Relaxed point defects in HfZrO4 (P-1)

Each is one defect in a periodic cell, named by the atoms that it adds and removes. Nearby atoms may have rearranged, and its site needn't be the most stable one. Unless it was free, the lattice is the bulk crystal's, which may come from another functional.

Ti in place of one Zr atom (Hf12O48TiZr11, charge -2, atomic moments summing to 1.7 μB), loosely relaxed in r2SCAN:
72
Lattice="-6.0074 5.1989 -5.2187 -6.0429 -5.2098 -5.2148 -3.3508 0.0227 10.4947" pbc="T T T"
O -8.513 -0.88 -6.992
Ti -10.303 0.22 -6.763
Hf -7.38 -2.366 -6.308
Hf -7.395 2.795 -6.279
O -9.07 1.77 -6.011
O -10.924 -1.326 -5.256
O -6.27 -3.937 -5.131
O -6.249 1.269 -5.087
O -11.451 1.32 -5.05
O -8.092 -1.77 -4.377
O -8.086 3.462 -4.388
Hf -9.798 2.346 -4.163
Hf -9.846 -2.799 -4.118
Zr -12.017 -0.211 -3.7
Zr -6.914 -0.237 -3.681
O -8.632 0.863 -3.384
O -10.446 -1.353 -2.67
O -5.312 -1.354 -2.715
O -5.331 3.807 -2.72
O -5.935 -3.82 -2.54
O -5.818 1.344 -2.467
O -10.938 1.341 -2.446
O -12.774 -0.873 -1.764
O -7.618 -0.877 -1.754
O -2.49 -0.844 -1.789
O -7.636 4.335 -1.769
Zr -14.512 0.229 -1.475
Zr -9.345 0.225 -1.461
Zr -4.237 0.224 -1.497
Hf -6.431 -2.435 -1.071
Hf -6.411 2.868 -1.061
O -8.212 -3.448 -0.784
O -3.052 1.749 -0.805
O -8.158 1.752 -0.766
O -10.042 -1.265 -0.059
O -4.895 -1.268 -0.099
O -5.37 1.267 0.14
O -10.49 1.293 0.168
O -7.232 -1.723 0.838
O -7.222 3.497 0.831
O -12.365 -1.735 0.854
Hf -8.945 -2.802 1.119
Hf -8.919 2.399 1.12
Zr -6.022 -0.231 1.536
Zr -0.852 -0.205 1.547
Zr -11.214 -0.198 1.629
O -7.776 -4.313 1.83
O -12.912 0.891 1.847
O -7.75 0.891 1.839
O -2.655 0.854 1.791
O -4.454 -1.364 2.511
O -9.552 -1.341 2.545
O -9.561 3.87 2.522
O -10.088 -3.824 2.763
O -10.052 1.381 2.783
O -4.948 1.375 2.755
O -6.746 -0.866 3.472
Zr -3.344 0.233 3.707
Zr -8.486 0.239 3.759
Hf -5.576 -2.387 4.173
Hf -5.565 2.842 4.178
O -7.296 -3.455 4.455
O -7.282 1.753 4.458
O -4.013 -1.263 5.129
O -9.132 -1.26 5.169
O -9.112 3.941 5.153
O -4.479 1.291 5.367
O -6.325 -1.73 6.075
Hf -8.06 -2.83 6.382
Hf -8.05 2.417 6.372
Zr -5.143 -0.205 6.777
O -6.873 0.891 7.06

Ti in place of one Zr atom (Hf12O48TiZr11, charge -1, atomic moments summing to 0.9 μB), loosely relaxed in r2SCAN:
72
Lattice="-6.0074 5.1989 -5.2187 -6.0429 -5.2098 -5.2148 -3.3508 0.0227 10.4947" pbc="T T T"
O -8.538 -0.886 -7.006
Ti -10.239 0.241 -6.767
Hf -7.382 -2.371 -6.307
Hf -7.384 2.792 -6.289
O -9.076 1.708 -6
O -10.905 -1.267 -5.305
O -6.272 -3.936 -5.112
O -11.403 1.297 -5.074
O -6.251 1.271 -5.089
O -8.102 -1.753 -4.392
O -8.1 3.46 -4.403
Hf -9.844 -2.798 -4.121
Hf -9.815 2.363 -4.134
Zr -12.028 -0.209 -3.697
Zr -6.92 -0.231 -3.683
O -8.638 0.874 -3.384
O -5.326 -1.358 -2.714
O -10.46 -1.349 -2.688
O -5.323 3.842 -2.725
O -5.874 -3.845 -2.503
O -5.817 1.357 -2.472
O -10.946 1.352 -2.448
O -12.78 -0.877 -1.766
O -7.63 -0.885 -1.764
O -2.512 -0.879 -1.796
O -7.639 4.326 -1.781
Zr -14.508 0.226 -1.471
Zr -9.349 0.23 -1.465
Zr -4.24 0.228 -1.499
Hf -6.445 -2.422 -1.066
Hf -6.415 2.865 -1.067
O -8.198 -3.46 -0.774
O -3.043 1.736 -0.797
O -8.158 1.75 -0.767
O -10.04 -1.268 -0.068
O -4.899 -1.268 -0.1
O -5.366 1.286 0.139
O -10.494 1.291 0.172
O -12.364 -1.724 0.849
O -7.226 -1.728 0.836
O -7.206 3.495 0.824
Hf -8.945 -2.805 1.121
Hf -8.917 2.4 1.12
Zr -6.028 -0.221 1.54
Zr -0.871 -0.207 1.539
Zr -11.192 -0.21 1.606
O -7.772 -4.308 1.836
O -7.752 0.894 1.84
O -2.636 0.879 1.806
O -12.929 0.871 1.885
O -4.454 -1.353 2.513
O -9.572 -1.341 2.542
O -9.564 3.864 2.528
O -10.086 -3.831 2.773
O -10.06 1.371 2.786
O -4.94 1.372 2.756
O -6.753 -0.871 3.469
Zr -3.348 0.237 3.718
Zr -8.481 0.24 3.76
Hf -5.582 -2.383 4.178
Hf -5.566 2.84 4.171
O -7.293 -3.469 4.477
O -7.283 1.751 4.464
O -4.015 -1.265 5.134
O -9.14 -1.261 5.165
O -9.131 3.938 5.154
O -4.476 1.291 5.371
O -6.332 -1.736 6.082
Hf -8.066 -2.819 6.379
Hf -8.042 2.417 6.37
Zr -5.142 -0.209 6.778
O -6.867 0.897 7.068

Ti in place of one Zr atom (Hf24O96TiZr23), relaxed in r2SCAN:
144
Lattice="4.2067 -10.422 -5.2536 -4.2777 -10.3953 5.2615 -6.9166 -0.0148 -10.4539" pbc="T T T"
Zr -3.577 -10.659 -14.162
O -2.441 -9.115 -12.927
O -4.338 -11.312 -12.269
O -4.302 -6.105 -12.265
Ti -0.837 -10.157 -12.012
Hf -3.118 -12.782 -11.573
Hf -3.119 -7.638 -11.556
O -4.859 -13.887 -11.273
O -4.854 -8.691 -11.266
O -6.733 -16.907 -10.561
O -6.718 -11.702 -10.571
O -1.548 -11.631 -10.645
O -6.701 -6.499 -10.57
O -6.682 -1.294 -10.574
O -2.038 -9.135 -10.36
O -3.879 -12.161 -9.667
O -3.883 -6.966 -9.656
O -3.92 -17.382 -9.64
Hf -5.609 -13.234 -9.382
Hf -0.499 -8.052 -9.385
Hf -5.607 -8.035 -9.368
Hf -5.594 -2.823 -9.363
Hf -5.646 -18.45 -9.338
Zr -2.695 -10.635 -8.977
Zr -2.698 -5.444 -8.951
Zr -7.861 -15.845 -8.922
Zr -2.73 -15.849 -8.947
Zr -7.843 -10.643 -8.928
Zr -7.825 -5.439 -8.928
O -4.457 -14.755 -8.661
O -4.439 -9.548 -8.665
O 0.693 -9.544 -8.679
O -4.423 -4.342 -8.663
O -6.255 -11.778 -7.958
O -1.127 -11.776 -7.986
O -6.242 -6.573 -7.951
O -1.113 -6.581 -7.976
O -6.222 -1.372 -7.96
O -6.283 -16.991 -7.948
O -6.758 -14.269 -7.716
O -1.639 -14.269 -7.736
O -6.745 -9.066 -7.712
O -1.615 -9.064 -7.736
O -6.728 -3.862 -7.72
O -3.463 -16.52 -7.029
O -8.565 -11.294 -7.009
O -3.429 -11.295 -7.034
O 1.699 -11.299 -7.048
O -8.552 -6.099 -7.005
O -3.416 -6.089 -7.026
Zr -0.029 -10.197 -6.761
Zr -5.184 -15.399 -6.736
Zr -5.157 -10.202 -6.744
Zr -5.148 -4.99 -6.745
Hf -2.285 -18.017 -6.326
Hf -7.398 -12.806 -6.303
Hf -2.272 -12.806 -6.324
Hf -7.382 -7.607 -6.294
Hf -2.249 -7.601 -6.317
O -4.039 -19.164 -6.058
O -9.116 -13.876 -6.01
O -3.99 -13.885 -6.028
O -9.085 -8.703 -5.974
O -3.972 -8.676 -6.029
O 1.167 -8.681 -6.049
O -3.951 -3.469 -6.039
O -0.727 -16.909 -5.358
O -0.701 -11.698 -5.356
O -0.681 -6.486 -5.352
O -5.839 -16.897 -5.33
O -5.832 -11.696 -5.33
O -5.817 -6.485 -5.331
O -6.31 -14.339 -5.098
O -1.176 -14.346 -5.117
O -6.296 -9.14 -5.089
O -1.156 -9.138 -5.119
O -6.265 -3.915 -5.104
O -1.149 -3.923 -5.128
O -3.054 -17.378 -4.448
O -3.029 -12.152 -4.419
O 2.122 -12.155 -4.439
O -8.15 -12.145 -4.397
O -3.005 -6.949 -4.419
O 2.134 -6.946 -4.445
O -2.977 -1.746 -4.423
Hf 0.4 -13.232 -4.151
Hf -4.748 -13.226 -4.129
Hf -4.723 -8.026 -4.131
Hf 0.418 -8.028 -4.149
Hf -4.704 -2.804 -4.144
Zr -1.85 -15.85 -3.715
Zr -6.975 -10.629 -3.681
Zr -1.825 -10.638 -3.712
Zr -1.808 -5.426 -3.712
O -3.578 -14.746 -3.43
O 1.567 -14.747 -3.443
O -3.56 -9.54 -3.423
O 1.597 -9.526 -3.435
O -3.541 -4.323 -3.429
O -8.701 -9.548 -3.325
O -0.259 -16.973 -2.737
O -5.421 -11.757 -2.703
O -0.242 -11.769 -2.739
O -5.358 -6.567 -2.712
O -0.221 -6.564 -2.736
O -0.754 -19.465 -2.487
O -0.743 -14.264 -2.5
O -5.879 -14.249 -2.475
O -5.868 -9.054 -2.473
O -0.726 -9.056 -2.501
O -0.704 -3.852 -2.504
O -2.569 -16.496 -1.798
O -2.551 -11.289 -1.792
O -2.53 -6.078 -1.793
O -7.761 -11.248 -1.742
Zr -4.297 -15.386 -1.505
Zr 0.853 -15.386 -1.518
Zr -4.274 -10.183 -1.5
Zr 0.863 -10.185 -1.528
Zr -4.258 -4.976 -1.507
Zr 0.889 -4.987 -1.526
Hf -1.39 -17.998 -1.077
Hf -6.529 -12.78 -1.058
Hf -1.374 -12.8 -1.084
Hf -1.357 -7.591 -1.085
Hf -1.336 -2.389 -1.084
O -3.096 -13.875 -0.794
O -3.079 -8.667 -0.794
O -3.06 -3.462 -0.797
O -4.942 -11.679 -0.097
O -0.293 -19.53 0.141
O -0.273 -14.329 0.116
O -5.404 -9.122 0.139
O -0.265 -9.127 0.117
O -0.244 -3.925 0.116
O -2.127 -12.142 0.814
O -2.109 -6.939 0.814
Hf -3.847 -13.217 1.106
Hf -3.827 -8.013 1.108
Zr -6.064 -10.62 1.551
O -2.675 -14.73 1.812
O -2.655 -9.521 1.82
O -4.478 -11.754 2.522
Zr -3.378 -10.179 3.74

Ti in place of one Zr atom (Hf24O96TiZr23, charge +2), loosely relaxed in r2SCAN:
144
Lattice="4.2067 -10.422 -5.2536 -4.2777 -10.3953 5.2615 -6.9166 -0.0148 -10.4539" pbc="T T T"
Zr -3.628 -10.645 -14.188
O -2.435 -9.152 -12.982
O -4.332 -11.334 -12.29
O -4.313 -6.132 -12.256
Ti -1.039 -10.423 -12.001
Hf -3.194 -12.839 -11.555
Hf -3.106 -7.644 -11.567
O -4.881 -13.928 -11.25
O -4.803 -8.736 -11.245
O -6.744 -16.927 -10.563
O -6.721 -11.712 -10.566
O -1.599 -11.688 -10.64
O -6.698 -6.509 -10.562
O -6.699 -1.292 -10.557
O -1.832 -9.183 -10.418
O -3.984 -17.311 -9.678
O -3.904 -12.166 -9.661
O -3.854 -6.989 -9.658
Hf -5.716 -18.374 -9.365
Hf -5.642 -13.242 -9.36
Hf -5.601 -8.035 -9.36
Hf -5.599 -2.826 -9.378
Hf -0.559 -7.982 -9.266
Zr -2.752 -15.838 -8.952
Zr -2.714 -10.648 -8.954
Zr -7.897 -15.834 -8.913
Zr -7.847 -10.645 -8.923
Zr -7.838 -5.454 -8.931
Zr -2.725 -5.425 -8.942
O -4.418 -9.539 -8.65
O 0.655 -9.539 -8.739
O -4.427 -4.32 -8.653
O -4.467 -14.736 -8.639
O -1.141 -11.776 -7.997
O -6.248 -6.562 -7.95
O -6.309 -16.978 -7.935
O -6.263 -11.77 -7.945
O -1.145 -6.567 -7.933
O -6.165 -1.303 -7.938
O -6.774 -14.261 -7.707
O -1.633 -14.271 -7.734
O -6.735 -9.063 -7.7
O -1.645 -9.057 -7.72
O -6.74 -3.829 -7.728
O 1.681 -11.296 -7.058
O -3.444 -16.496 -7.038
O -8.597 -11.336 -7.04
O -3.433 -11.304 -7.038
O -8.6 -6.171 -7.036
O -3.44 -6.088 -7.023
O -4.179 -19.155 -6.917
Zr -0.044 -10.213 -6.766
Zr -5.183 -15.397 -6.732
Zr -5.16 -10.203 -6.739
Zr -5.169 -4.999 -6.739
Hf -2.208 -17.986 -6.406
Hf -7.402 -12.796 -6.3
Hf -2.275 -12.817 -6.321
Hf -7.391 -7.616 -6.272
Hf -2.272 -7.594 -6.286
O 1.148 -8.695 -6.06
O -9.102 -13.888 -5.968
O -3.994 -13.891 -6.019
O -3.976 -8.683 -6.019
O -3.965 -3.483 -6.022
O -9.016 -8.839 -5.801
O -0.74 -16.913 -5.37
O -0.708 -11.706 -5.362
O -5.826 -16.92 -5.316
O -5.826 -11.711 -5.316
O -5.84 -6.507 -5.328
O -0.686 -6.479 -5.339
O -1.184 -14.362 -5.116
O -6.32 -14.342 -5.089
O -6.284 -9.162 -5.068
O -1.161 -9.14 -5.115
O -6.281 -3.926 -5.102
O -1.157 -3.912 -5.116
O -3.116 -17.477 -4.57
O 2.11 -6.93 -4.47
O -3.029 -12.167 -4.415
O 2.101 -12.154 -4.446
O -8.198 -12.038 -4.402
O -3.007 -6.944 -4.412
O -2.999 -1.745 -4.422
Hf 0.4 -8.024 -4.15
Hf -4.737 -13.249 -4.132
Hf 0.386 -13.245 -4.145
Hf -4.704 -8.041 -4.132
Hf -4.702 -2.838 -4.125
Zr -1.881 -15.878 -3.739
Zr -6.89 -10.663 -3.668
Zr -1.817 -10.65 -3.713
Zr -1.796 -5.425 -3.699
O -3.599 -14.79 -3.445
O 1.569 -14.738 -3.424
O -3.542 -9.551 -3.419
O 1.593 -9.515 -3.433
O -3.534 -4.327 -3.418
O -8.457 -9.217 -3.058
O -0.29 -16.982 -2.749
O -5.435 -11.767 -2.694
O -0.236 -11.786 -2.733
O -5.352 -6.568 -2.72
O -0.218 -6.567 -2.726
O -0.759 -19.476 -2.496
O -5.877 -14.251 -2.463
O -0.772 -14.294 -2.51
O -5.813 -9.067 -2.477
O -0.721 -9.067 -2.493
O -0.709 -3.854 -2.494
O -2.618 -16.548 -1.856
O -2.551 -11.315 -1.803
O -2.535 -6.094 -1.796
O -7.821 -11.266 -1.741
Zr -4.301 -15.376 -1.485
Zr 0.826 -15.406 -1.536
Zr -4.243 -10.195 -1.485
Zr 0.862 -10.193 -1.517
Zr -4.244 -4.967 -1.504
Zr 0.879 -4.989 -1.511
Hf -1.424 -18.015 -1.093
Hf -1.372 -12.811 -1.085
Hf -1.352 -7.595 -1.082
Hf -1.349 -2.387 -1.085
Hf -6.547 -12.798 -1.035
O -3.091 -13.894 -0.782
O -3.065 -8.695 -0.767
O -3.063 -3.465 -0.791
O -4.958 -11.679 -0.092
O -0.318 -19.519 0.122
O -0.29 -14.344 0.119
O -5.425 -9.115 0.121
O -0.245 -9.128 0.122
O -0.246 -3.928 0.116
O -2.148 -12.117 0.795
O -2.132 -6.92 0.789
Hf -3.855 -13.204 1.115
Hf -3.83 -8.021 1.111
Zr -6.083 -10.613 1.545
O -2.678 -14.709 1.842
O -2.623 -9.466 1.881
O -4.489 -11.751 2.528
Zr -3.383 -10.189 3.746

Ti in place of one Zr atom (Hf12O48TiZr11, charge +2), loosely relaxed in HSE06:
72
Lattice="-6.0074 5.1989 -5.2187 -6.0429 -5.2098 -5.2148 -3.3508 0.0227 10.4947" pbc="T T T"
O -8.704 -0.883 -6.999
O -9.245 1.641 -6.906
Ti -10.386 -0.002 -6.733
Hf -7.417 -2.398 -6.279
O -10.939 -1.259 -5.383
O -6.301 -3.907 -5.087
O -11.159 1.242 -5.129
O -6.265 1.284 -5.113
O -8.182 3.349 -4.562
O -8.136 -1.731 -4.412
Hf -9.833 -2.835 -4.099
Hf -4.785 -2.751 -4.111
Hf -9.895 2.448 -3.975
Zr -12.043 -0.217 -3.667
Zr -6.966 -0.202 -3.681
O -8.673 0.9 -3.427
O -10.491 -1.346 -2.717
O -5.376 -1.347 -2.692
O -5.275 3.915 -2.714
O -5.786 -3.951 -2.491
O -5.813 1.375 -2.49
O -10.962 1.364 -2.412
O -7.683 4.222 -1.89
O -12.808 -0.928 -1.812
O -7.668 -0.923 -1.794
O -2.5 -0.872 -1.813
Zr -9.364 0.205 -1.48
Zr -4.232 0.221 -1.496
Zr -14.477 0.25 -1.445
Hf -6.433 -2.414 -1.067
Hf -6.482 2.796 -1.072
O -3.047 1.715 -0.758
O -8.106 -3.564 -0.713
O -8.166 1.699 -0.745
O -10.03 -1.286 -0.07
O -4.887 -1.299 -0.076
O -5.364 1.283 0.148
O -10.477 1.264 0.206
O -7.214 -1.723 0.791
O -12.409 -1.599 0.83
O -7.22 3.529 0.776
Hf -8.915 -2.822 1.13
Hf -8.904 2.393 1.124
Zr -0.937 -0.238 1.502
Zr -11.101 -0.237 1.593
Zr -6.051 -0.214 1.556
O -2.62 0.872 1.826
O -7.687 -4.232 1.931
O -7.717 0.918 1.885
O -12.672 1.205 2.211
O -9.553 3.867 2.546
O -9.652 -1.331 2.559
O -4.48 -1.335 2.566
O -10.038 -3.83 2.798
O -10.007 1.36 2.789
O -4.905 1.355 2.789
O -6.824 -0.966 3.431
Zr -8.455 0.24 3.781
Zr -3.338 0.224 3.752
Hf -10.621 2.87 4.11
Hf -5.563 2.841 4.175
Hf -5.612 -2.384 4.253
O -7.246 1.717 4.529
O -7.219 -3.613 4.709
O -9.163 -1.273 5.18
O -4.038 -1.278 5.158
O -9.162 3.952 5.155
O -4.436 1.303 5.394
O -6.405 -1.637 6.059
Hf -8.022 2.404 6.364
Zr -5.146 -0.182 6.793
O -6.835 0.959 7.122

Ti in place of one Zr atom (Hf12O48TiZr11, charge -1, atomic moments summing to 0.9 μB), loosely relaxed in HSE06:
72
Lattice="-6.0074 5.1989 -5.2187 -6.0429 -5.2098 -5.2148 -3.3508 0.0227 10.4947" pbc="T T T"
O -8.542 -0.898 -7.018
Ti -10.236 0.232 -6.769
Hf -7.378 -2.375 -6.306
Hf -7.383 2.797 -6.289
O -9.073 1.714 -5.994
O -10.926 -1.276 -5.305
O -6.26 -3.938 -5.102
O -11.404 1.297 -5.068
O -6.247 1.269 -5.086
O -8.107 -1.743 -4.404
O -8.103 3.47 -4.413
Hf -9.84 -2.799 -4.118
Hf -9.81 2.363 -4.136
Zr -12.033 -0.21 -3.688
Zr -6.918 -0.232 -3.678
O -8.629 0.879 -3.378
O -5.334 -1.356 -2.718
O -10.471 -1.347 -2.694
O -5.337 3.838 -2.726
O -5.86 -3.85 -2.494
O -5.808 1.353 -2.466
O -10.939 1.35 -2.447
O -12.789 -0.884 -1.773
O -7.642 -0.891 -1.776
O -2.518 -0.884 -1.806
O -7.647 4.321 -1.787
Zr -14.508 0.229 -1.477
Zr -9.351 0.232 -1.475
Zr -4.237 0.226 -1.507
Hf -6.45 -2.419 -1.069
Hf -6.428 2.858 -1.069
O -8.196 -3.468 -0.763
O -8.16 1.738 -0.754
O -3.04 1.73 -0.785
O -10.046 -1.269 -0.075
O -4.908 -1.268 -0.104
O -5.357 1.284 0.143
O -10.486 1.291 0.173
O -12.368 -1.717 0.84
O -7.231 -1.719 0.825
O -7.212 3.501 0.814
Hf -8.944 -2.806 1.124
Hf -8.917 2.399 1.121
Zr -6.029 -0.223 1.547
Zr -0.875 -0.21 1.544
Zr -11.191 -0.209 1.607
O -7.764 -4.301 1.845
O -2.626 0.887 1.818
O -12.903 0.891 1.894
O -7.743 0.901 1.85
O -4.463 -1.35 2.509
O -9.58 -1.338 2.538
O -9.571 3.868 2.523
O -10.077 -3.832 2.777
O -10.05 1.368 2.791
O -4.931 1.37 2.759
O -6.762 -0.878 3.459
Zr -3.348 0.236 3.713
Zr -8.478 0.241 3.756
Hf -5.584 -2.382 4.176
Hf -5.569 2.84 4.17
O -7.289 -3.477 4.487
O -7.279 1.744 4.474
O -4.023 -1.263 5.129
O -9.148 -1.26 5.16
O -9.134 3.941 5.152
O -4.469 1.291 5.375
O -6.334 -1.722 6.067
Hf -8.058 -2.818 6.381
Hf -8.044 2.414 6.368
Zr -5.141 -0.209 6.785
O -6.858 0.907 7.079

Ti in place of one Zr atom (Hf12O48TiZr11, charge -2, atomic moments summing to 1.7 μB), loosely relaxed in HSE06:
72
Lattice="-6.0074 5.1989 -5.2187 -6.0429 -5.2098 -5.2148 -3.3508 0.0227 10.4947" pbc="T T T"
O -8.493 -0.912 -7.03
Ti -10.312 0.213 -6.764
Hf -7.374 -2.372 -6.308
Hf -7.39 2.802 -6.27
O -9.047 1.781 -5.978
O -10.955 -1.339 -5.239
O -6.253 -3.947 -5.128
O -6.241 1.266 -5.081
O -11.451 1.325 -5.027
O -8.1 -1.756 -4.391
O -8.088 3.484 -4.39
Hf -9.789 2.352 -4.161
Hf -9.845 -2.8 -4.119
Zr -12.028 -0.214 -3.692
Zr -6.915 -0.241 -3.676
O -8.621 0.873 -3.371
O -5.313 -1.35 -2.717
O -10.46 -1.349 -2.672
O -5.375 3.787 -2.731
O -5.952 -3.809 -2.557
O -5.809 1.329 -2.458
O -10.927 1.335 -2.437
O -12.785 -0.881 -1.773
O -7.63 -0.895 -1.773
O -2.498 -0.857 -1.805
O -7.647 4.326 -1.773
Zr -14.509 0.231 -1.477
Zr -9.344 0.222 -1.463
Zr -4.233 0.223 -1.497
Hf -6.431 -2.436 -1.069
Hf -6.425 2.859 -1.055
O -8.203 -3.462 -0.771
O -8.154 1.733 -0.752
O -3.046 1.737 -0.789
O -10.047 -1.267 -0.066
O -4.9 -1.271 -0.106
O -5.36 1.262 0.144
O -10.481 1.296 0.17
O -12.371 -1.725 0.842
O -7.237 -1.71 0.826
O -7.242 3.512 0.821
Hf -8.94 -2.801 1.117
Hf -8.921 2.397 1.121
Zr -6.025 -0.232 1.536
Zr -11.214 -0.202 1.626
Zr -0.859 -0.201 1.551
O -7.769 -4.306 1.842
O -12.883 0.92 1.821
O -2.646 0.864 1.811
O -7.738 0.904 1.851
O -4.466 -1.358 2.51
O -9.541 -1.34 2.537
O -9.569 3.877 2.516
O -10.077 -3.827 2.765
O -10.04 1.376 2.792
O -4.935 1.372 2.761
O -6.753 -0.871 3.457
Zr -3.342 0.235 3.711
Zr -8.48 0.238 3.754
Hf -5.576 -2.384 4.174
Hf -5.567 2.843 4.181
O -7.296 -3.455 4.451
O -7.277 1.742 4.467
O -4.021 -1.26 5.125
O -9.148 -1.254 5.162
O -9.115 3.945 5.153
O -4.472 1.291 5.373
O -6.335 -1.707 6.057
Hf -8.056 -2.827 6.372
Hf -8.05 2.41 6.368
Zr -5.144 -0.204 6.778
O -6.861 0.907 7.079

Ti in place of one Zr atom (Hf12O48TiZr11, charge +1, atomic moments summing to 0.8 μB), loosely relaxed in HSE06:
72
Lattice="-6.0074 5.1989 -5.2187 -6.0429 -5.2098 -5.2148 -3.3508 0.0227 10.4947" pbc="T T T"
O -8.665 -0.799 -6.935
Ti -10.329 0.098 -6.819
Hf -7.379 -2.39 -6.278
O -9.05 1.616 -6.072
O -10.925 -1.23 -5.391
O -6.284 -3.906 -5.086
O -11.318 1.279 -5.107
O -6.258 1.288 -5.103
O -8.107 3.453 -4.459
O -8.113 -1.741 -4.406
Hf -9.834 -2.809 -4.12
Hf -9.84 2.405 -4.064
Zr -12.038 -0.201 -3.697
Zr -6.924 -0.227 -3.688
O -8.643 0.893 -3.432
O -5.355 -1.37 -2.709
O -10.479 -1.341 -2.729
O -5.293 3.886 -2.708
O -10.939 1.369 -2.451
O -5.802 1.365 -2.482
O -5.805 -3.908 -2.434
O -2.538 -0.961 -1.803
O -12.774 -0.873 -1.774
O -7.648 -0.888 -1.789
O -7.653 4.296 -1.822
Zr -9.36 0.215 -1.49
Zr -4.238 0.214 -1.504
Zr -14.471 0.26 -1.471
Hf -6.462 -2.411 -1.052
Hf -6.456 2.83 -1.071
O -8.174 1.731 -0.766
O -3.039 1.732 -0.802
O -8.183 -3.483 -0.746
O -10.046 -1.263 -0.083
O -4.89 -1.292 -0.095
O -5.352 1.284 0.136
O -10.494 1.284 0.176
O -7.231 -1.716 0.824
O -7.192 3.493 0.807
O -12.351 -1.713 0.876
Hf -8.956 -2.798 1.128
Hf -8.91 2.399 1.114
Zr -0.915 -0.214 1.529
Zr -11.191 -0.174 1.585
Zr -6.039 -0.211 1.55
O -2.62 0.9 1.821
O -7.744 -4.278 1.855
O -12.94 0.866 1.942
O -7.749 0.899 1.856
O -4.461 -1.34 2.526
O -9.544 3.877 2.547
O -9.676 -1.327 2.563
O -10.067 -3.837 2.795
O -10.052 1.383 2.784
O -4.92 1.368 2.768
O -6.774 -0.884 3.455
Zr -3.347 0.24 3.734
Zr -8.476 0.24 3.76
Hf -5.586 -2.37 4.197
Hf -5.565 2.84 4.17
Hf -10.596 2.877 4.178
O -7.278 -3.476 4.522
O -7.281 1.752 4.489
O -4.019 -1.26 5.146
O -9.151 -1.253 5.167
O -9.111 3.966 5.167
O -4.467 1.294 5.387
O -6.335 -1.725 6.082
Hf -8.057 -2.804 6.39
Hf -8.01 2.4 6.372
Zr -5.135 -0.211 6.788
O -6.853 0.887 7.093
